Relaxed structures from a DFT study of interstitial H near the interface of amorphous Hf0.5Zr0.5O2 on amorphous SiO2

They can include metastable forms and reference structures, such as a clean host or a free molecule. Learned potentials proposed many of the starting structures, and made any amorphous part.

A periodic cell (HHf20O150Si35Zr20, net moment 1 μB), relaxed in r2SCAN:
226
Lattice="11 0 0 0 11 0 0 0 24.4819" pbc="T T T"
O 7.054 3.689 0.075
Si 8.011 2.374 0.204
Hf 8.055 7.348 0.156
Zr 3.288 10.749 0.256
O 0.787 8.65 0.474
O 1.224 3.267 0.552
O 7.055 1.25 0.947
Hf 4.334 7.585 0.923
O 9.334 2.779 1.084
Zr 10.621 4.655 1.151
O 6.254 7.979 1.23
Hf 10.785 10.262 1.244
O 1.556 0.27 1.271
O 8.71 5.796 1.426
O 9.064 8.725 1.386
Zr 7.295 10.082 1.497
O 3.973 0.864 1.892
O 3.394 9.242 1.912
O 9.115 0.145 2.03
Zr 2.243 2.127 2.094
O 0.672 5.903 2.285
O 4.234 3.331 2.485
O 3.437 6.689 2.486
Hf 5.705 1.936 2.721
O 5.844 10.806 2.946
O 0.257 1.65 3.038
O 7.404 3.031 2.954
O 0.289 9.174 2.977
Hf 9.289 1.939 3.119
O 9.825 4.162 3.229
Hf 7.891 5.011 3.171
Hf 1.68 7.643 3.256
O 7.544 9.144 3.311
O 1.755 3.614 3.443
Zr 9.415 8.415 3.531
Zr 3.714 10.456 3.549
Zr 3.945 5.007 3.65
O 5.944 5.495 3.572
O 2.574 1.036 3.973
O 8.335 6.673 4.332
O 8.19 0.675 4.377
Zr 0.394 5.035 4.372
O 10.994 7.132 4.433
O 2.772 8.759 4.546
O 5.415 1.715 4.675
O 2.229 6.01 4.661
Zr 6.714 10.151 4.878
Hf 1.14 2.039 5.014
O 10.006 2.39 5.223
O 4.698 10.214 5.273
O 3.948 3.918 5.393
O 7.591 4.408 5.377
O 9.19 9.259 5.419
O 6.169 8.219 5.491
Zr 6.546 6.25 5.631
O 4.496 6.339 5.633
O 0.321 0.225 5.709
O 1.317 3.897 5.882
Zr 9.228 0.409 6.113
O 10.176 5.28 6.076
Zr 9.794 7.348 6.199
Hf 4.16 8.402 6.189
Hf 4.511 2.219 6.379
O 2.486 1.649 6.645
Zr 8.989 3.68 6.576
Hf 2.801 5.205 6.617
O 7.292 10.71 6.757
O 8.005 6.695 7.094
O 8.401 1.869 7.246
O 0.48 8.097 7.175
Zr 0.869 10.127 7.257
O 2.818 9.735 7.399
O 3.201 7.047 7.545
O 4.896 0.594 7.609
O 5.949 2.921 7.676
O 9.851 10.419 7.851
O 3.458 3.739 8.006
O 5.115 8.786 7.965
O 0.054 3.026 8.131
O 1.271 5.547 8.067
O 5.782 5.772 8.236
Zr 6.801 0.99 8.295
Zr 1.89 2.271 8.508
O 8.809 4.261 8.546
O 0.993 0.449 8.809
Hf 1.669 7.455 8.831
Hf 7.78 6.038 8.999
Hf 4.022 10.361 9.01
Zr 10.833 4.674 9.249
Hf 5.121 4.036 9.319
O 9.764 6.519 9.365
Hf 4.916 7.398 9.386
O 3.379 1.312 9.589
O 3.185 8.52 9.727
O 0.431 8.95 9.692
O 6.072 10.471 9.698
O 8.443 1.148 9.761
Zr 10.159 10.823 9.827
O 6.948 7.625 9.87
O 3.814 5.814 10.038
O 5.969 2.227 10.179
O 6.899 4.631 10.281
O 1.419 3.583 10.391
O 1.1 6.292 10.556
Hf 7.977 2.921 10.677
O 9.081 9.299 10.768
O 9.852 3.731 10.974
Zr 10.415 7.673 10.996
O 3.993 3.655 11.119
Zr 7.064 9.378 11.075
O 10.802 0.941 11.324
Hf 4.25 1.684 11.441
O 5.115 8.321 11.374
O 3.881 10.601 11.37
Hf 2.64 5.124 11.493
Hf 0.311 2.712 11.875
O 8.979 6.629 12.043
Si 4.179 9.301 12.277
O 7.342 10.894 12.303
O 2.366 1.883 12.438
O 7.848 2.447 12.555
O 0.38 7.853 12.702
O 5.415 1.57 13.026
O 3.453 5.905 13.126
O 7.253 8.197 13.114
O 2.925 8.676 13.094
Si 6.981 1.206 13.162
O 0.976 4.227 13.172
Si 8.391 7.055 13.455
O 5.197 9.73 13.505
Si 1.962 1.379 13.914
O 0.337 1.799 13.932
O 1.971 10.821 14.123
Si 0.052 7.594 14.246
H 10.71 1.175 14.318
O 7.719 5.854 14.303
Si 6.145 8.667 14.256
O 9.62 4.085 14.432
O 9.454 7.817 14.433
Si 4.302 6.037 14.485
O 5.344 7.302 14.538
Si 2.327 9.297 14.472
Si 0.201 4.548 14.588
O 7.418 0.944 14.705
O 5.048 4.605 14.719
O 0.389 6.125 14.79
O 2.8 2.17 15.004
O 0.988 8.626 15.059
Si 8.383 4.742 15.28
O 7.017 9.401 15.415
O 3.422 9.274 15.654
O 7.198 3.8 15.884
O 3.442 6.281 15.859
Si 7.655 10.859 15.857
O 0.692 3.861 15.962
Si 5.581 3.903 16.085
O 9.238 10.95 16.285
O 4.944 2.434 16.392
Si 3.397 1.984 16.503
O 9.136 5.425 16.533
O 3.072 0.49 16.982
O 0.301 1.427 16.954
Si 3.383 9.923 17.133
O 6.916 0.268 17.226
Si 0.897 2.935 17.262
O 5.035 4.811 17.332
Si 4.166 6.194 17.316
O 2.502 2.903 17.493
Si 9.989 0.657 17.558
O 5.266 7.353 17.579
O 4.807 9.867 17.796
Si 8.918 5.716 18.098
O 2.393 9.07 18.073
O 9.149 1.818 18.341
O 7.569 6.513 18.288
Si 6.198 10.363 18.337
O 3.051 6.458 18.46
O 0.175 3.446 18.619
O 10.162 6.585 18.616
Si 6.415 7.499 18.715
O 7.011 9.007 18.69
O 10.32 10.547 18.685
O 8.729 4.341 18.914
Si 9.691 3.094 19.202
Si 2.587 7.869 19.157
O 5.966 0.248 19.645
O 1.185 7.633 19.848
Si 10.649 7.239 20.003
O 5.891 7.08 20.188
Si 9.875 10.203 20.217
O 3.643 8.354 20.299
O 9.841 8.599 20.364
O 8.41 10.777 20.563
Si 7.003 0.515 20.839
O 9.675 2.834 20.807
O 7.194 2.103 20.933
O 10.454 6.154 21.191
Si 4.716 7.537 21.211
O 10.935 10.909 21.219
Si 8.36 2.847 21.768
O 3.928 6.27 21.827
O 7.834 4.326 22.126
O 6.321 10.978 22.186
O 5.404 8.5 22.335
Si 0.442 0.312 22.698
O 1.009 1.848 22.7
O 1.054 7.481 22.656
O 5.222 4.221 22.776
Si 10.675 6.565 22.752
O 2.614 4.092 22.882
Si 3.889 5.126 22.997
O 1.729 10.249 23.02
Si 6.125 9.711 23.142
O 8.548 2.037 23.172
Si 6.706 4.634 23.266
O 9.445 7.437 23.266
Si 1.983 2.787 23.624
Si 1.616 8.64 23.597
O 6.783 6.173 23.653
O 10.819 5.319 23.777
O 7.506 9.319 23.89
O 10.419 10.985 23.874
O 3.196 8.581 23.956
O 3.112 1.779 24.211
O 3.944 5.9 24.408
O 5.254 10.216 24.431

A periodic cell (HHf20O150Si35Zr20, charge -1), relaxed in r2SCAN:
226
Lattice="11 0 0 0 11 0 0 0 24.4819" pbc="T T T"
O 7.025 3.696 0.13
Si 7.991 2.374 0.223
Hf 8.069 7.34 0.173
Zr 3.338 10.788 0.165
O 1.264 3.258 0.543
O 0.72 8.775 0.479
O 7.007 1.246 0.916
Hf 4.354 7.643 0.898
O 9.324 2.791 1.083
O 1.686 0.256 1.22
Zr 10.66 4.633 1.16
O 6.287 7.981 1.273
O 8.763 5.8 1.449
O 9.062 8.704 1.421
Hf 10.845 10.416 1.393
Zr 7.298 10.06 1.5
O 4.025 0.874 1.833
O 3.408 9.232 1.916
O 9.031 0.156 1.999
Zr 2.262 2.092 2.073
O 0.684 5.891 2.316
O 4.22 3.348 2.492
O 3.493 6.706 2.466
Hf 5.701 1.926 2.664
O 0.217 1.362 2.851
O 5.879 10.78 2.913
O 7.424 2.968 2.958
O 0.29 9.105 2.985
Hf 9.32 1.889 3.134
O 9.867 4.113 3.225
Hf 7.942 4.929 3.163
Hf 1.74 7.629 3.292
O 1.577 3.449 3.43
O 7.63 9.162 3.364
Zr 9.422 8.26 3.459
Zr 3.767 10.434 3.521
O 6.028 5.499 3.564
Zr 4.059 5.052 3.662
O 2.6 1.007 3.916
O 8.395 6.626 4.258
O 8.3 0.605 4.415
Zr 0.434 4.986 4.398
O 0.023 7.109 4.514
O 5.454 1.648 4.614
O 2.284 5.971 4.612
O 2.802 8.748 4.561
Zr 6.747 10.166 4.889
Hf 1.236 1.995 5.053
O 10.129 2.345 5.164
O 4.747 10.176 5.237
O 3.981 3.875 5.315
O 7.708 4.393 5.354
O 9.409 9.04 5.386
O 6.249 8.202 5.468
O 4.594 6.286 5.632
Zr 6.653 6.255 5.618
O 0.439 0.145 5.671
O 1.391 3.898 5.862
Zr 9.37 0.277 6.124
O 10.236 5.284 6.102
Hf 4.248 8.377 6.234
Hf 4.589 2.198 6.336
Zr 9.975 7.303 6.393
O 2.571 1.651 6.601
Zr 9.087 3.595 6.585
Hf 2.881 5.171 6.646
O 7.45 10.583 6.739
O 8.09 6.722 7.087
O 8.563 1.76 7.214
Zr 1.071 10.02 7.191
O 0.646 7.992 7.265
O 3.024 9.79 7.296
O 6.131 2.884 7.49
O 3.252 7.031 7.533
O 5.041 0.588 7.557
O 10.028 10.261 7.809
O 3.607 3.698 7.93
O 0.094 2.961 7.992
O 5.226 8.712 7.974
O 1.362 5.472 8.063
Zr 6.941 0.949 8.288
O 5.821 5.745 8.294
Zr 1.93 2.242 8.534
O 8.853 4.209 8.491
O 1.179 0.34 8.705
Hf 7.827 6.018 9.023
Hf 4.143 10.417 9.01
Hf 1.841 7.281 9.051
Hf 5.354 3.884 9.179
Zr 10.89 4.574 9.238
O 9.807 6.481 9.262
Hf 4.937 7.393 9.445
O 3.52 1.381 9.555
O 6.177 10.439 9.639
O 8.626 1.025 9.738
O 3.261 8.651 9.66
O 0.533 8.787 9.782
Zr 10.325 10.701 9.815
O 6.991 7.572 9.919
O 6.223 2.169 9.967
O 3.478 6.086 10.063
O 1.504 3.535 10.186
O 7.054 4.569 10.26
O 0.98 6.095 10.609
Hf 8.145 2.84 10.654
O 9.156 9.249 10.778
O 10.009 3.588 10.918
O 4.26 3.786 10.893
Zr 10.421 7.546 11.016
O 0.162 0.868 11.106
Zr 7.151 9.389 11.069
O 3.937 10.692 11.339
O 5.166 8.402 11.357
Hf 4.107 1.811 11.521
Hf 2.622 4.913 11.517
Hf 0.478 2.562 12.029
O 8.929 6.613 12.094
O 2.498 2.564 12.302
Si 4.226 9.392 12.253
O 7.333 10.923 12.27
O 7.918 2.436 12.524
O 0.423 7.767 12.68
O 5.449 1.696 12.949
Si 6.985 1.248 13.124
O 0.817 4.388 13.095
O 3.404 5.892 13.074
O 7.248 8.26 13.134
O 3.012 8.678 13.051
Si 8.377 7.115 13.503
O 5.215 9.832 13.498
O 1.895 10.847 13.611
O 0.084 1.793 13.818
Si 0.07 7.61 14.232
Si 6.122 8.739 14.255
Si 2.286 9.434 14.297
O 9.486 4.185 14.394
O 7.665 6.004 14.442
Si 4.232 6.119 14.428
O 9.478 7.92 14.394
Si 0.079 4.601 14.53
O 5.262 7.398 14.493
Si 1.172 0.93 14.604
O 7.349 0.976 14.684
O 4.993 4.7 14.67
O 0.3 6.163 14.87
O 1.043 8.656 14.971
O 2.383 1.872 15.169
Si 8.289 4.778 15.313
O 6.973 9.452 15.446
H 0.62 0.044 15.615
O 3.274 9.681 15.568
O 3.378 6.369 15.812
O 7.074 3.825 15.858
O 0.545 3.886 15.91
Si 7.56 10.94 15.877
Si 5.45 3.939 16.023
O 4.702 2.511 16.254
O 9.1 0.042 16.418
Si 3.179 2.032 16.558
O 9.078 5.321 16.616
Si 3.267 10.06 17.135
O 6.733 0.38 17.195
O 0.159 1.587 17.154
O 3.015 0.632 17.347
Si 0.753 3.106 17.292
O 4.934 4.841 17.291
Si 4.09 6.235 17.269
O 2.362 3.079 17.508
O 5.2 7.381 17.541
Si 9.849 0.777 17.662
O 4.716 9.854 17.739
O 2.319 9.084 18.007
Si 8.846 5.765 18.134
O 7.545 6.654 18.189
Si 6.066 10.434 18.304
O 8.988 1.936 18.434
O 2.982 6.493 18.424
O 0.003 3.67 18.625
O 10.105 6.626 18.64
Si 6.357 7.578 18.65
O 6.92 9.099 18.653
O 10.211 10.659 18.777
O 8.568 4.471 19.061
Si 2.536 7.911 19.111
Si 9.563 3.223 19.253
O 5.853 0.285 19.647
O 1.147 7.697 19.845
Si 10.618 7.281 20.014
O 5.872 7.125 20.133
O 3.611 8.378 20.254
Si 9.771 10.239 20.28
O 9.797 8.63 20.396
O 8.281 10.756 20.613
O 9.603 2.895 20.849
Si 6.888 0.526 20.85
O 7.112 2.11 20.975
O 10.474 6.181 21.201
Si 4.689 7.553 21.154
O 10.782 10.947 21.328
Si 8.286 2.86 21.795
O 3.92 6.269 21.765
O 7.768 4.337 22.176
O 6.207 10.974 22.203
O 5.379 8.474 22.32
O 0.981 1.898 22.683
O 1.046 7.513 22.703
Si 0.389 0.371 22.757
O 5.175 4.241 22.834
Si 10.689 6.571 22.766
O 2.58 4.138 22.856
Si 3.852 5.175 22.976
O 1.686 10.302 22.996
Si 6.125 9.67 23.131
O 8.498 2.039 23.186
Si 6.659 4.644 23.327
O 9.432 7.409 23.27
Si 1.992 2.81 23.585
Si 1.563 8.715 23.622
O 6.741 6.177 23.729
O 10.843 5.324 23.795
O 7.521 9.291 23.853
O 10.446 0.116 24.012
O 3.156 8.653 23.954
O 3.151 1.792 24.099
O 3.882 5.985 24.363
O 5.281 10.111 24.468

A periodic cell (HHf20O150Si35Zr20, charge -1), relaxed in r2SCAN:
226
Lattice="11 0 0 0 11 0 0 0 24.4819" pbc="T T T"
O 5.249 10.216 0.002
O 6.952 3.714 0.059
Si 7.905 2.393 0.177
Hf 8.004 7.351 0.154
Zr 3.281 10.83 0.157
O 1.174 3.253 0.531
O 0.653 8.807 0.498
O 6.936 1.292 0.937
Hf 4.284 7.671 0.871
O 9.238 2.81 1.038
O 1.628 0.289 1.201
Zr 10.586 4.646 1.164
O 6.215 7.995 1.224
O 8.989 8.733 1.41
Hf 10.776 10.472 1.385
O 8.688 5.854 1.484
Zr 7.226 10.094 1.498
O 3.96 0.931 1.835
O 3.356 9.273 1.912
O 8.951 0.179 1.998
Zr 2.185 2.118 2.065
O 0.65 5.907 2.289
O 4.179 3.407 2.51
O 3.445 6.748 2.451
Hf 5.647 1.984 2.693
O 0.127 1.374 2.802
O 5.805 10.825 2.935
O 7.36 3.051 2.973
O 0.228 9.174 2.977
Hf 9.237 1.93 3.107
O 9.811 4.143 3.215
Hf 7.898 5.018 3.231
Hf 1.684 7.689 3.254
O 1.485 3.453 3.413
Zr 9.351 8.326 3.436
O 7.533 9.183 3.353
Zr 3.712 10.48 3.514
O 6.002 5.588 3.607
Zr 4.056 5.131 3.652
O 2.512 1.028 3.91
O 8.402 6.694 4.337
O 8.215 0.661 4.405
Zr 0.411 5.024 4.36
O 10.993 7.166 4.449
O 2.772 8.779 4.538
O 5.402 1.704 4.648
O 2.246 6.015 4.588
Zr 6.679 10.2 4.898
Hf 1.184 2.03 5.068
O 10.07 2.375 5.145
O 3.975 3.923 5.315
O 4.671 10.244 5.266
O 7.655 4.469 5.411
O 9.336 9.142 5.36
O 6.183 8.236 5.498
O 4.52 6.355 5.594
O 0.359 0.214 5.733
O 1.385 3.933 5.822
Zr 6.597 6.281 5.793
Zr 9.273 0.348 6.129
O 10.218 5.334 6.053
Hf 4.186 8.436 6.198
Zr 9.94 7.37 6.295
Hf 4.55 2.26 6.379
O 2.524 1.659 6.619
Zr 9.088 3.649 6.563
Hf 2.878 5.22 6.59
O 7.355 10.688 6.745
O 8.147 6.888 7.104
O 8.48 1.855 7.22
O 0.577 8.163 7.172
Zr 0.925 10.203 7.338
O 2.863 9.742 7.47
O 4.962 0.64 7.617
O 6.036 2.952 7.595
O 3.336 7.055 7.552
O 0.099 3.064 7.909
O 3.551 3.745 7.934
O 1.328 5.633 7.904
O 5.19 8.85 7.922
O 9.912 10.439 7.898
O 6.01 5.83 8.039
Zr 6.868 1.056 8.32
O 8.888 4.341 8.442
Zr 1.943 2.313 8.557
Hf 1.788 7.516 8.795
O 1.027 0.527 8.868
Hf 7.916 6.104 9.01
Zr 10.946 4.675 9.11
Hf 4.153 10.407 9.053
O 9.932 6.607 9.208
Hf 5.235 4.05 9.3
Hf 5.032 7.446 9.349
O 3.448 1.35 9.616
O 3.312 8.532 9.742
O 0.554 8.99 9.71
O 6.218 10.482 9.654
O 8.543 1.195 9.763
O 7.041 7.687 9.828
O 4.101 5.785 9.899
Zr 10.249 10.934 9.948
O 6.111 2.278 10.084
O 1.441 3.559 10.138
O 6.996 4.691 10.225
O 1.276 6.312 10.379
Hf 8.068 2.962 10.696
O 9.921 3.843 10.832
Zr 10.541 7.637 10.94
O 9.224 9.333 10.856
O 4.081 3.698 11.099
Zr 7.179 9.399 11.078
O 10.872 1.129 11.349
O 4.093 10.643 11.325
O 5.201 8.354 11.373
Hf 4.118 1.744 11.566
Hf 2.836 5.333 11.553
O 8.949 6.589 11.777
Hf 0.409 2.98 11.941
Si 4.257 9.347 12.282
O 7.354 10.905 12.328
O 2.353 1.645 12.562
O 7.897 2.469 12.551
O 0.582 7.283 12.587
O 1.735 4.269 12.672
O 5.455 1.625 12.997
O 2.846 8.994 12.999
O 3.678 6.289 13.105
O 7.353 8.114 13.05
Si 7.015 1.243 13.168
H 10.391 4.097 13.201
Si 8.448 6.881 13.269
O 5.257 9.639 13.559
Si 1.696 1.312 14.02
O 0.412 2.34 14.062
O 7.812 5.629 14.078
Si 0.173 7.074 14.132
O 1.252 10.758 14.127
O 9.602 7.524 14.206
Si 6.313 8.628 14.235
Si 2.051 9.36 14.379
Si 4.369 6.201 14.548
O 7.416 0.983 14.721
Si 10.877 3.947 14.714
O 0.299 5.577 14.691
O 5.598 7.274 14.7
O 4.851 4.657 14.759
O 1.072 8.19 14.9
O 2.739 1.675 15.166
O 9.308 3.726 15.161
O 7.222 9.388 15.324
Si 8.19 4.826 15.455
O 3.119 9.604 15.567
Si 7.703 10.868 15.834
O 3.541 6.559 15.927
Si 5.346 3.935 16.132
O 6.942 4.05 16.114
O 0.586 3.694 16.192
O 4.91 2.395 16.301
O 9.251 10.912 16.322
Si 3.429 1.85 16.608
O 8.718 5.907 16.556
O 0.416 1.205 17.132
Si 3.392 9.9 17.117
O 6.845 0.154 17.172
O 3.421 0.468 17.405
Si 0.935 2.748 17.42
O 4.617 4.667 17.386
Si 4.176 6.22 17.393
O 4.876 9.44 17.508
Si 10.018 0.528 17.612
O 2.541 2.801 17.558
O 5.585 6.959 17.68
Si 8.96 5.768 18.142
O 2.372 9.138 18.101
Si 6.143 10.144 18.2
O 9.163 1.686 18.377
O 3.13 6.63 18.548
O 8.917 4.229 18.578
O 10.308 6.534 18.595
O 7.064 8.886 18.642
O 10.246 10.39 18.74
O 0.281 3.174 18.848
Si 6.534 7.374 18.908
O 7.796 6.426 19.009
Si 9.706 2.986 19.187
Si 2.569 7.996 19.23
O 5.808 0.004 19.526
O 1.173 7.72 19.918
Si 10.662 7.215 20.017
O 5.806 7.187 20.332
Si 9.742 10.113 20.258
O 3.584 8.509 20.404
O 9.771 8.51 20.429
O 8.245 10.646 20.536
Si 6.819 0.368 20.728
O 7.007 1.962 20.842
O 9.459 2.839 20.784
O 10.497 6.119 21.207
Si 4.593 7.598 21.296
O 10.705 10.907 21.3
Si 8.123 2.771 21.696
O 3.761 6.309 21.799
O 7.58 4.25 22.032
O 6.128 10.866 22.097
O 5.275 8.418 22.534
Si 0.303 0.369 22.727
O 0.888 1.901 22.653
O 0.984 7.523 22.735
O 5.059 4.273 22.813
Si 10.634 6.571 22.766
O 2.464 4.159 22.859
Si 3.734 5.191 22.988
O 1.604 10.317 22.986
O 8.345 2.009 23.125
Si 6.571 4.639 23.249
O 9.368 7.413 23.242
Si 6.069 9.684 23.169
Si 1.891 2.813 23.566
Si 1.485 8.745 23.635
O 6.739 6.167 23.651
O 10.761 5.333 23.808
O 7.48 9.335 23.867
O 10.363 0.133 23.99
O 3.079 8.702 23.965
O 3.073 1.811 24.061
O 3.803 5.995 24.379

A periodic cell (HHf20O150Si35Zr20, charge -1), relaxed in r2SCAN:
226
Lattice="11 0 0 0 11 0 0 0 24.4819" pbc="T T T"
O 3.905 5.85 0.016
O 7.038 3.725 0.119
Hf 7.98 7.413 0.101
Si 8.001 2.41 0.211
Zr 3.289 10.767 0.275
O 0.788 8.666 0.48
O 1.142 3.322 0.584
O 7.038 1.284 0.943
Hf 4.291 7.573 0.948
O 9.306 2.835 1.11
Zr 10.568 4.714 1.145
O 6.194 8.08 1.186
Hf 10.777 10.277 1.232
O 1.523 0.282 1.309
O 9.032 8.763 1.345
O 8.649 5.933 1.507
Zr 7.287 10.151 1.47
O 3.963 0.883 1.916
O 3.437 9.293 1.898
O 9.104 0.194 1.985
Zr 2.219 2.155 2.105
O 0.598 5.952 2.312
O 4.209 3.352 2.503
O 3.387 6.73 2.54
Hf 5.672 1.957 2.755
O 5.853 10.822 2.942
O 7.387 3.015 3.008
O 0.193 9.111 2.953
O 0.243 1.688 3.061
Hf 9.275 1.944 3.135
O 9.788 4.188 3.234
Hf 7.831 5.008 3.212
Hf 1.627 7.655 3.318
O 7.541 9.137 3.272
O 1.75 3.668 3.44
Zr 9.325 8.256 3.4
O 5.899 5.471 3.631
Zr 3.707 10.485 3.561
Zr 3.873 5.006 3.69
O 2.549 1.056 3.982
O 8.309 6.652 4.346
O 8.208 0.615 4.37
Zr 0.34 5.031 4.392
O 10.901 7.146 4.486
O 2.713 8.811 4.547
O 5.343 1.713 4.684
O 2.148 6.04 4.692
Zr 6.705 10.091 4.878
Hf 1.115 2.022 5.051
O 9.982 2.384 5.231
O 9.214 9.091 5.317
O 4.703 10.182 5.261
O 3.875 3.902 5.402
O 7.589 4.416 5.436
O 6.137 8.163 5.472
O 0.29 0.202 5.705
Zr 6.48 6.202 5.735
O 4.435 6.313 5.655
O 1.246 3.904 5.875
Zr 9.202 0.381 6.124
O 10.138 5.332 6.099
Hf 4.116 8.388 6.209
Zr 9.779 7.342 6.319
Hf 4.45 2.207 6.421
Zr 9.003 3.654 6.633
O 2.428 1.651 6.673
Hf 2.74 5.177 6.67
O 7.289 10.665 6.732
O 7.992 6.765 7.13
O 8.374 1.838 7.237
O 0.465 8.046 7.198
Zr 0.863 10.101 7.257
O 2.812 9.744 7.368
O 3.127 7.035 7.536
O 4.878 0.564 7.601
O 5.917 2.895 7.671
O 9.812 10.319 7.804
O 3.429 3.698 8.003
O 5.084 8.738 7.952
O 10.994 3.03 8.097
O 1.24 5.488 8.104
O 5.795 5.743 8.181
Zr 6.759 0.981 8.326
Zr 1.827 2.25 8.595
O 8.768 4.259 8.55
O 0.916 0.435 8.757
Hf 1.625 7.395 8.889
Hf 4.016 10.336 9.032
Hf 7.752 6.035 9.051
Hf 5.094 4.001 9.345
Zr 10.78 4.613 9.322
O 9.764 6.512 9.29
Hf 4.863 7.35 9.393
O 3.341 1.273 9.583
O 3.136 8.5 9.693
O 0.391 8.92 9.675
O 6.039 10.443 9.697
O 8.415 1.141 9.758
Zr 10.079 10.789 9.816
O 6.892 7.601 9.883
O 3.764 5.767 10.009
O 5.944 2.196 10.151
O 6.863 4.612 10.299
O 1.365 3.521 10.388
O 1.047 6.254 10.586
O 9.002 9.265 10.743
Hf 7.911 2.874 10.771
O 9.796 3.656 11.001
Zr 10.357 7.667 10.997
O 3.973 3.613 11.102
O 10.863 0.889 11.211
Zr 6.987 9.353 11.171
O 5.021 8.245 11.327
O 3.834 10.545 11.323
Hf 4.167 1.633 11.504
Hf 2.563 5.034 11.539
Hf 0.254 2.61 12.011
O 8.928 6.565 11.964
Si 4.111 9.243 12.25
O 7.364 10.916 12.268
O 2.366 1.886 12.468
O 7.785 2.429 12.638
O 0.303 7.903 12.679
O 5.391 1.506 13.008
O 1.029 4.342 13.061
O 3.427 5.829 13.119
O 7.233 8.123 13.072
O 2.857 8.69 13.098
Si 6.958 1.14 13.258
Si 8.35 6.958 13.407
O 5.23 9.661 13.366
O 0.325 1.965 13.905
Si 1.841 1.446 13.981
O 1.906 10.867 14.091
O 7.662 5.751 14.227
Si 0.049 7.58 14.235
Si 6.11 8.604 14.247
O 9.699 4.178 14.398
O 5.277 7.24 14.437
O 9.442 7.598 14.417
Si 0.297 4.57 14.549
Si 4.281 5.968 14.476
Si 2.257 9.365 14.467
O 5.047 4.548 14.713
O 0.541 6.148 14.746
H 8.952 9.867 14.697
O 7.293 0.811 14.782
O 2.808 2.149 15.046
O 0.931 8.658 15.045
Si 8.417 4.733 15.25
O 6.86 9.266 15.442
O 3.396 9.355 15.602
Si 8.108 10.627 15.631
O 7.251 3.774 15.863
O 3.458 6.236 15.871
O 0.781 3.956 15.965
O 9.514 0.502 16.131
Si 5.638 3.876 16.073
O 5.005 2.416 16.397
Si 3.441 2.017 16.532
O 9.115 5.469 16.51
O 3.124 0.545 17.09
Si 3.552 9.994 17.079
O 0.546 1.599 17.188
O 7.635 10.673 17.249
Si 1.04 3.126 17.33
O 5.129 4.824 17.314
Si 4.179 6.153 17.326
O 5.082 10.025 17.447
Si 10.123 0.877 17.536
O 2.658 3.074 17.497
O 5.209 7.357 17.688
Si 8.936 5.816 18.067
O 2.67 9.088 18.082
Si 6.444 10.284 18.207
O 7.583 6.609 18.271
O 9.31 1.988 18.44
O 3.035 6.396 18.46
O 10.187 6.713 18.539
O 10.392 10.658 18.607
O 0.293 3.709 18.669
Si 6.355 7.426 18.834
O 8.808 4.492 18.971
Si 2.68 7.856 19.127
O 6.782 8.951 19.079
O 6.207 0.441 19.318
Si 9.821 3.279 19.256
O 1.24 7.718 19.784
Si 10.698 7.337 19.93
Si 9.964 10.303 20.121
O 5.862 6.818 20.266
O 3.716 8.283 20.312
O 9.911 8.699 20.307
O 8.524 10.888 20.527
Si 7.077 0.573 20.653
O 7.234 2.148 20.939
O 9.732 3.001 20.873
O 10.466 6.249 21.13
O 0.025 10.956 21.179
Si 4.737 7.449 21.251
Si 8.381 2.907 21.771
O 3.868 6.268 21.931
O 6.306 10.891 21.9
O 7.796 4.364 22.163
O 5.439 8.438 22.347
O 1.01 7.538 22.649
Si 0.454 0.318 22.681
O 0.993 1.863 22.74
Si 10.625 6.63 22.703
O 5.178 4.203 22.833
O 2.559 4.106 22.924
Si 6.108 9.764 23.011
O 1.757 10.274 23.045
Si 3.848 5.11 23.067
O 8.555 2.095 23.189
O 9.366 7.474 23.209
Si 6.664 4.638 23.294
Si 1.616 8.661 23.602
Si 1.921 2.818 23.676
O 6.714 6.176 23.7
O 10.744 5.401 23.774
O 10.421 10.957 23.843
O 7.455 9.406 23.865
O 3.191 8.56 23.976
O 5.192 10.392 24.211
O 3.045 1.848 24.329
